Relaxed structures from a DFT study of atomic Si on the ferromagnetic Co(0001) surface; 2.1 Si atoms/nm²

They can include metastable forms, forms that only their symmetry keeps from distorting, and reference structures, such as a clean host or a free molecule. Many lattices were held, and may come from another functional. Learned potentials proposed many of the starting structures, and made any amorphous part.

A slab (54 Co and 1 Si atoms, net moment 83.7 μB), relaxed in rev-vdW-DF2 with the first 18 atoms held:
55
Lattice="7.4199 0 0 -3.7099 6.4258 0 0 0 23.5" pbc="T T F"
Co 0 1.428 5.5
Co 2.473 1.428 5.5
Co 4.947 1.428 5.5
Co -1.237 3.57 5.5
Co 1.237 3.57 5.5
Co 3.71 3.57 5.5
Co -2.473 5.712 5.5
Co 0 5.712 5.5
Co 2.473 5.712 5.5
Co 1.237 0.714 7.497
Co 3.71 0.714 7.497
Co 6.183 0.714 7.497
Co 0 2.856 7.497
Co 2.473 2.856 7.497
Co 4.947 2.856 7.497
Co -1.237 4.998 7.497
Co 1.237 4.998 7.497
Co 3.71 4.998 7.497
Co 0 1.428 9.511
Co 2.474 1.429 9.515
Co 4.946 1.429 9.515
Co -1.238 3.57 9.515
Co 1.238 3.57 9.515
Co 3.71 3.57 9.525
Co -2.474 5.711 9.515
Co 0 5.712 9.513
Co 2.474 5.711 9.515
Co 1.237 0.713 11.489
Co 3.71 0.709 11.495
Co 6.183 0.713 11.489
Co 0 2.856 11.49
Co 2.474 2.856 11.499
Co 4.946 2.856 11.499
Co -1.233 5 11.495
Co 1.233 5 11.495
Co 3.71 4.997 11.499
Co 0 1.427 13.51
Co 2.48 1.421 13.506
Co 4.94 1.42 13.506
Co -1.234 3.578 13.506
Co 1.234 3.578 13.506
Co 3.71 3.569 13.528
Co -2.464 5.708 13.506
Co 0 5.711 13.545
Co 2.464 5.709 13.506
Co 1.239 0.711 15.448
Co 6.181 0.711 15.448
Co 0 2.858 15.448
Co 3.71 0.722 15.474
Co 2.422 2.825 15.463
Co 4.998 2.825 15.463
Co -1.245 4.992 15.474
Co 1.245 4.992 15.474
Co 3.71 5.055 15.464
Si 3.71 3.567 17.153

A slab (54 Co and 1 Si atoms, net moment 83.9 μB), relaxed in rev-vdW-DF2 with the first 18 atoms held:
55
Lattice="7.4199 0 0 -3.7099 6.4258 0 0 0 23.5" pbc="T T F"
Co 0 1.428 5.5
Co 2.473 1.428 5.5
Co 4.947 1.428 5.5
Co -1.237 3.57 5.5
Co 1.237 3.57 5.5
Co 3.71 3.57 5.5
Co -2.473 5.712 5.5
Co 0 5.712 5.5
Co 2.473 5.712 5.5
Co 1.237 0.714 7.497
Co 3.71 0.714 7.497
Co 6.183 0.714 7.497
Co 0 2.856 7.497
Co 2.473 2.856 7.497
Co 4.947 2.856 7.497
Co -1.237 4.998 7.497
Co 1.237 4.998 7.497
Co 3.71 4.998 7.497
Co 0.001 1.428 9.515
Co 2.474 1.427 9.514
Co 4.946 1.428 9.515
Co -1.236 3.57 9.515
Co 1.237 3.57 9.514
Co 3.71 3.57 9.514
Co -2.472 5.712 9.514
Co -0.001 5.712 9.514
Co 2.473 5.712 9.514
Co 1.235 0.715 11.497
Co 3.712 0.715 11.498
Co 6.184 0.715 11.492
Co -0.001 2.855 11.492
Co 2.474 2.853 11.492
Co 4.948 2.855 11.492
Co -1.236 4.996 11.498
Co 1.235 4.999 11.492
Co 3.712 4.999 11.492
Co 0.001 1.428 13.516
Co 2.474 1.426 13.515
Co 4.947 1.428 13.516
Co -1.236 3.571 13.516
Co 1.24 3.572 13.499
Co 3.707 3.572 13.499
Co -2.471 5.713 13.516
Co -0.002 5.713 13.516
Co 2.474 5.709 13.5
Co 2.474 2.858 15.45
Co 1.235 0.716 15.465
Co 3.713 0.716 15.466
Co 6.184 0.686 15.471
Co 0.026 2.87 15.47
Co 4.921 2.87 15.47
Co -1.236 4.994 15.466
Co 1.239 4.997 15.45
Co 3.709 4.997 15.45
Si -1.237 2.145 17.2

A slab (54 Co and 1 Si atoms, net moment 84.2 μB), relaxed in rev-vdW-DF2 with the first 18 atoms held:
55
Lattice="7.4199 0 0 -3.7099 6.4258 0 0 0 23.5" pbc="T T F"
Co 0 1.428 5.5
Co 2.473 1.428 5.5
Co 4.947 1.428 5.5
Co -1.237 3.57 5.5
Co 1.237 3.57 5.5
Co 3.71 3.57 5.5
Co -2.473 5.712 5.5
Co 0 5.712 5.5
Co 2.473 5.712 5.5
Co 1.237 0.714 7.497
Co 3.71 0.714 7.497
Co 6.183 0.714 7.497
Co 0 2.856 7.497
Co 2.473 2.856 7.497
Co 4.947 2.856 7.497
Co -1.237 4.998 7.497
Co 1.237 4.998 7.497
Co 3.71 4.998 7.497
Co -0.003 1.43 9.515
Co 2.476 1.429 9.511
Co 4.947 1.429 9.515
Co -1.236 3.57 9.52
Co 1.235 3.571 9.516
Co 3.711 3.57 9.515
Co -2.473 5.708 9.515
Co 0 5.71 9.516
Co 2.474 5.712 9.511
Co 1.237 0.714 11.483
Co 3.712 0.712 11.491
Co 6.181 0.707 11.494
Co 0.002 2.857 11.502
Co 2.472 2.858 11.491
Co 4.946 2.856 11.496
Co -1.235 4.999 11.502
Co 1.24 4.999 11.493
Co 3.703 5 11.494
Co 0 1.418 13.492
Co 2.466 1.424 13.497
Co 4.951 1.424 13.489
Co -1.24 3.568 13.501
Co 1.238 3.581 13.505
Co 3.709 3.575 13.489
Co -2.482 5.717 13.492
Co 0.011 5.708 13.506
Co 2.471 5.711 13.536
Co 1.233 0.712 15.452
Co 3.697 0.696 15.455
Co 6.191 0.702 15.479
Co 0.065 2.823 15.468
Si 4.867 2.81 15.496
Co 2.452 2.854 15.454
Co 1.228 4.993 15.49
Co 3.703 5.011 15.478
Co -1.233 5.07 15.469
Co -1.191 3.595 17.124

A slab (54 Co and 1 Si atoms, net moment 84.5 μB), relaxed in rev-vdW-DF2 with the first 18 atoms held:
55
Lattice="7.4199 0 0 -3.7099 6.4258 0 0 0 23.5" pbc="T T F"
Co 0 1.428 5.5
Co 2.473 1.428 5.5
Co 4.947 1.428 5.5
Co -1.237 3.57 5.5
Co 1.237 3.57 5.5
Co 3.71 3.57 5.5
Co -2.473 5.712 5.5
Co 0 5.712 5.5
Co 2.473 5.712 5.5
Co 1.237 0.714 7.497
Co 3.71 0.714 7.497
Co 6.183 0.714 7.497
Co 0 2.856 7.497
Co 2.473 2.856 7.497
Co 4.947 2.856 7.497
Co -1.237 4.998 7.497
Co 1.237 4.998 7.497
Co 3.71 4.998 7.497
Co 0.001 1.427 9.514
Co 2.473 1.428 9.491
Co 4.949 1.426 9.495
Co -1.234 3.569 9.511
Co 1.238 3.569 9.514
Co 3.709 3.574 9.509
Co -2.477 5.71 9.509
Co 0.003 5.711 9.494
Co 2.477 5.709 9.515
Co 1.227 0.711 11.495
Si 3.705 0.716 11.492
Co 6.199 0.712 11.5
Co 0 2.855 11.488
Co 2.471 2.866 11.495
Co 4.95 2.87 11.489
Co -1.247 4.988 11.489
Co 1.246 4.985 11.5
Co 3.711 4.997 11.496
Co 0.005 1.429 13.507
Co 2.469 1.43 13.549
Co 4.94 1.428 13.513
Co -1.236 3.57 13.503
Co 1.238 3.564 13.507
Co 3.703 3.569 13.51
Co -2.476 5.718 13.51
Co -0.004 5.717 13.513
Co 2.475 5.71 13.528
Co 4.953 2.858 15.445
Co -1.236 4.991 15.445
Co 1.231 0.716 15.483
Co 3.713 0.712 15.489
Co 6.182 0.768 15.476
Co -0.007 2.86 15.453
Co 2.469 2.86 15.483
Co 1.189 4.972 15.476
Co 3.754 4.972 15.479
Co 2.468 5.715 17.156

A slab (54 Co and 1 Si atoms, net moment 84.2 μB), relaxed in rev-vdW-DF2 with the first 18 atoms held:
55
Lattice="7.4199 0 0 -3.7099 6.4258 0 0 0 23.5" pbc="T T F"
Co 0 1.428 5.5
Co 2.473 1.428 5.5
Co 4.947 1.428 5.5
Co -1.237 3.57 5.5
Co 1.237 3.57 5.5
Co 3.71 3.57 5.5
Co -2.473 5.712 5.5
Co 0 5.712 5.5
Co 2.473 5.712 5.5
Co 1.237 0.714 7.497
Co 3.71 0.714 7.497
Co 6.183 0.714 7.497
Co 0 2.856 7.497
Co 2.473 2.856 7.497
Co 4.947 2.856 7.497
Co -1.237 4.998 7.497
Co 1.237 4.998 7.497
Co 3.71 4.998 7.497
Co 0.001 1.429 9.511
Co 2.474 1.425 9.514
Co 4.947 1.427 9.515
Co -1.236 3.571 9.515
Co 1.234 3.572 9.514
Co 3.712 3.571 9.511
Co -2.472 5.712 9.515
Co 0 5.712 9.52
Co 2.472 5.712 9.515
Co 1.23 0.715 11.494
Co 3.713 0.715 11.503
Co 6.186 0.715 11.493
Co -0.002 2.849 11.494
Co 2.473 2.856 11.484
Co 4.95 2.854 11.493
Co -1.237 4.997 11.496
Co 1.239 5 11.503
Co 3.71 5.002 11.493
Co -0.002 1.426 13.535
Co 2.466 1.432 13.491
Co 4.957 1.423 13.507
Co -1.231 3.567 13.49
Co 1.236 3.561 13.492
Co 3.704 3.566 13.496
Co -2.473 5.718 13.491
Co -0.002 5.711 13.502
Co 2.474 5.723 13.508
Co 2.472 2.856 15.45
Co 1.23 0.728 15.477
Co 6.174 0.708 15.492
Co 3.712 0.791 15.471
Co 0.009 2.841 15.476
Co 4.935 2.843 15.454
Si -1.306 4.956 15.504
Co 1.301 4.961 15.472
Co 3.693 4.995 15.455
Co 0.065 5.754 17.13
